Relaxed structures: Ti10Ga6N

The amount of Al in Ti10Ga6N was varied, by putting it in place of one Ga atom in cells of 34 and 17 atoms. In each cell the atoms and the lattice relaxed.

Ti10Ga6N (P-31m), relaxed in vdW-DF3-opt2 (Quantum ESPRESSO):
{"group": "P-31m", "cell": {"a": 7.552, "c": 5.212}, "sites": [["Ga", "6k", 0, 0.3987, 0.7446], ["N", "1a", 0, 0, 0], ["Ti", "2c", "1/3", "2/3", 0], ["Ti", "2d", "1/3", "2/3", 0.5], ["Ti", "6k", 0, 0.229, 0.2397]]}

Al substituting for Ga in Ti10Ga6N (P-31m), 8.33% Al, relaxed in r2SCAN (our DFT code):
34
Lattice="7.5723 0 0.0025 -3.7861 6.5601 -0.0012 0.0034 0 10.5157" pbc="T T T"
Ti 6.697 1.508 1.246
Ti 2.91 5.052 1.245
Ti 1.727 0 1.256
Ga 1.515 2.613 1.319
Ga -2.271 3.947 1.318
Ga 4.535 0 1.414
Ti 3.788 2.237 2.621
Ti 0.002 4.323 2.619
Al 3.068 0 3.909
Ga 6.058 2.609 3.919
Ga 2.272 3.951 3.918
Ti 5.859 0 4.005
Ti 0.874 1.508 4.012
Ti -2.912 5.053 4.011
N 0.002 0 5.265
Ti 3.786 2.228 5.265
Ti 0 4.332 5.264
Ti 1.733 0 6.507
Ga 4.531 0 6.54
Ti -0.866 1.508 6.514
Ti 2.92 5.052 6.515
Ga 1.516 2.615 6.624
Ga -2.27 3.945 6.623
Ti 3.799 2.17 7.893
Ti 0.013 4.39 7.891
Ga 3.014 0 9.168
Ga -1.506 2.628 9.171
Ga 2.28 3.932 9.173
Ti 5.823 0 9.275
Ti 0.867 1.502 9.263
Ti 4.653 5.058 9.265
N 7.563 0 10.517
Ti 3.796 2.164 10.511
Ti 0.009 4.396 10.51

Al substituting for Ga in Ti10Ga6N (P-31m), 8.33% Al, relaxed in PBEsol (our DFT code):
34
Lattice="7.5393 0 0.0023 -3.7696 6.5311 -0.0011 0.0032 0 10.3735" pbc="T T T"
Ti 1.71 0 1.241
Ti 6.671 1.496 1.236
Ti 2.901 5.035 1.234
Ga 1.507 2.599 1.307
Ga -2.262 3.932 1.305
Ga 4.519 0 1.38
Ti 3.773 2.217 2.583
Ti 0.003 4.314 2.582
Al 3.051 0 3.866
Ti 5.842 0 3.942
Ga 6.033 2.598 3.862
Ga 2.263 3.933 3.861
Ti 0.864 1.496 3.952
Ti -2.906 5.035 3.951
N 0.004 0 5.194
Ti 3.773 2.221 5.196
Ti 0.003 4.31 5.195
Ti 1.716 0 6.437
Ti -0.859 1.495 6.43
Ti 2.911 5.036 6.431
Ga 4.515 0 6.453
Ga 1.509 2.601 6.535
Ga -2.26 3.93 6.534
Ti 3.781 2.16 7.787
Ti 0.012 4.371 7.786
Ga 2.998 0 9.048
Ga -1.499 2.613 9.046
Ga 2.271 3.918 9.047
Ti 5.804 0 9.138
Ti 0.859 1.49 9.132
Ti 4.629 5.041 9.134
N 7.529 0 10.373
Ti 3.777 2.162 10.367
Ti 0.008 4.369 10.366

Al substituting for Ga in Ti10Ga6N (P-31m), 8.33% Al, relaxed in vdW-DF3-opt2 (Quantum ESPRESSO):
34
Lattice="7.5631 0 0.0018 -3.7816 6.5524 -0.0009 0.0025 0 10.4172" pbc="T T T"
Ti 6.691 1.502 1.244
Ti 2.909 5.05 1.244
Ti 1.717 0 1.253
Ga 1.51 2.604 1.313
Ga -2.272 3.948 1.312
Ga 4.536 0 1.385
Ti 3.785 2.224 2.594
Ti 0.003 4.329 2.594
Al 3.058 0 3.883
Ga 6.054 2.602 3.879
Ga 2.273 3.95 3.878
Ti 5.858 0 3.953
Ti 0.869 1.501 3.964
Ti -2.912 5.052 3.963
N 0.003 0 5.216
Ti 3.784 2.228 5.217
Ti 0.002 4.324 5.216
Ti 1.724 0 6.466
Ga 4.533 0 6.477
Ti -0.863 1.501 6.462
Ti 2.919 5.051 6.462
Ga 1.511 2.606 6.562
Ga -2.27 3.946 6.561
Ti 3.792 2.165 7.82
Ti 0.011 4.387 7.819
Ga 3.003 0 9.09
Ga -1.502 2.618 9.083
Ga 2.28 3.935 9.084
Ti 5.82 0 9.172
Ti 0.862 1.496 9.166
Ti 4.644 5.056 9.167
N 7.552 0 10.416
Ti 3.789 2.171 10.411
Ti 0.007 4.381 10.41

Al substituting for Ga in Ti10Ga6N (P-31m), 8.33% Al, relaxed in HSE06 (our DFT code):
34
Lattice="7.5486 0 0.0013 -3.7743 6.5378 -0.0007 0.0018 0 10.5384" pbc="T T T"
N 7.536 0 0
Ti 6.679 1.502 1.237
Ti 2.905 5.036 1.236
Ti 1.718 0 1.253
Ga 1.51 2.603 1.325
Ga -2.265 3.934 1.324
Ga 4.529 0 1.41
Ti 3.775 2.222 2.627
Ti 0 4.315 2.626
Al 3.047 0 3.92
Ga 6.039 2.598 3.924
Ga 2.265 3.94 3.924
Ti 5.838 0 4.017
Ti 0.869 1.501 4.032
Ti -2.906 5.036 4.031
N 7.548 0 5.277
Ti 3.769 2.22 5.275
Ti -0.005 4.318 5.274
Ti 1.724 0 6.507
Ti -0.861 1.5 6.517
Ti 2.913 5.037 6.518
Ga 4.521 0 6.555
Ga 1.508 2.606 6.641
Ga -2.266 3.932 6.64
Ti 3.787 2.159 7.91
Ti 0.012 4.378 7.909
Ga 2.999 0 9.189
Ga -1.5 2.616 9.189
Ga 2.274 3.921 9.19
Ti 5.809 0 9.31
Ti 0.863 1.493 9.293
Ti -2.911 5.045 9.292
Ti 3.784 2.156 10.531
Ti 0.01 4.381 10.531

Al substituting for Ga in Ti10Ga6N (P-31m), 16.7% Al, relaxed in r2SCAN (our DFT code):
17
Lattice="-0.001 0 -5.2568 3.7932 -6.569 0.0008 -7.5863 0 -0.0015" pbc="T T T"
N -0.014 0 -5.251
Ti 2.917 -5.057 -4.005
Ti -0.876 -1.512 -4.005
Ti -5.865 0 -4.009
Ga -2.273 -3.959 -3.92
Ga -6.066 -2.61 -3.92
Ga -3.059 0 -3.9
Ti 0.011 -4.338 -2.632
Ti -3.782 -2.231 -2.632
Al -4.532 0 -1.365
Ti -2.926 -5.064 -1.251
Ga 2.278 -3.949 -1.336
Ga -1.515 -2.62 -1.336
Ti 0.867 -1.505 -1.25
Ti -1.736 0 -1.245
Ti 0.004 -4.364 -0.001
Ti -3.789 -2.205 -0.002

Al substituting for Ga in Ti10Ga6N (P-31m), 16.7% Al, relaxed in PBEsol (our DFT code):
17
Lattice="-0.0033 0 -5.1854 3.7759 -6.542 0.0024 -7.5518 0 -0.0047" pbc="T T T"
N -0.015 0 -5.181
Ti 2.905 -5.042 -3.945
Ga -2.265 -3.946 -3.862
Ga -6.041 -2.596 -3.864
Ti -0.871 -1.5 -3.947
Ti -5.852 0 -3.943
Ga -3.045 0 -3.861
Ti 0.011 -4.33 -2.597
Ti -3.765 -2.212 -2.599
Ga 2.269 -3.935 -1.322
Ga -1.507 -2.607 -1.325
Al -4.513 0 -1.333
Ti -2.919 -5.048 -1.24
Ti 0.857 -1.494 -1.238
Ti -1.719 0 -1.242
Ti 0.006 -4.336 0
Ti -3.77 -2.206 -0.002

Al substituting for Ga in Ti10Ga6N (P-31m), 16.7% Al, relaxed in vdW-DF3-opt2 (Quantum ESPRESSO):
17
Lattice="-0.0034 0 -5.205 3.7875 -6.5655 0.0024 -7.5749 0 -0.0049" pbc="T T T"
N -0.016 0 -5.201
Ti 2.913 -5.06 -3.955
Ti -0.875 -1.506 -3.958
Ti -5.868 0 -3.952
Ga -2.275 -3.964 -3.878
Ga -6.062 -2.602 -3.88
Ga -3.052 0 -3.877
Ti 0.011 -4.347 -2.606
Ti -3.777 -2.219 -2.608
Ga 2.278 -3.953 -1.326
Ga -1.509 -2.612 -1.329
Al -4.529 0 -1.336
Ti -1.727 0 -1.253
Ti -2.925 -5.067 -1.249
Ti 0.863 -1.499 -1.247
Ti 0.006 -4.351 -0.001
Ti -3.782 -2.214 -0.003

Al substituting for Ga in Ti10Ga6N (P-31m), 16.7% Al, relaxed in HSE06 (our DFT code):
17
Lattice="0.0138 0 -5.2675 3.7939 -6.5207 -0.01 -7.5878 0 0.0199" pbc="T T T"
N 0 0 -5.261
Ti -5.853 0 -4.051
Ti -4.652 -5.023 -3.993
Ti -0.858 -1.497 -4.003
Ga -2.254 -3.924 -3.942
Ga -6.048 -2.597 -3.932
Ga -3.023 0 -3.856
Ti 0.019 -4.274 -2.634
Ti -3.775 -2.246 -2.624
Al -4.554 0 -1.409
Ti -2.926 -5.031 -1.252
Ga 2.274 -3.918 -1.32
Ga -1.52 -2.602 -1.31
Ti 0.868 -1.49 -1.262
Ti -1.738 0 -1.197
Ti 0.002 -4.379 -0.003
Ti -3.792 -2.142 0.007
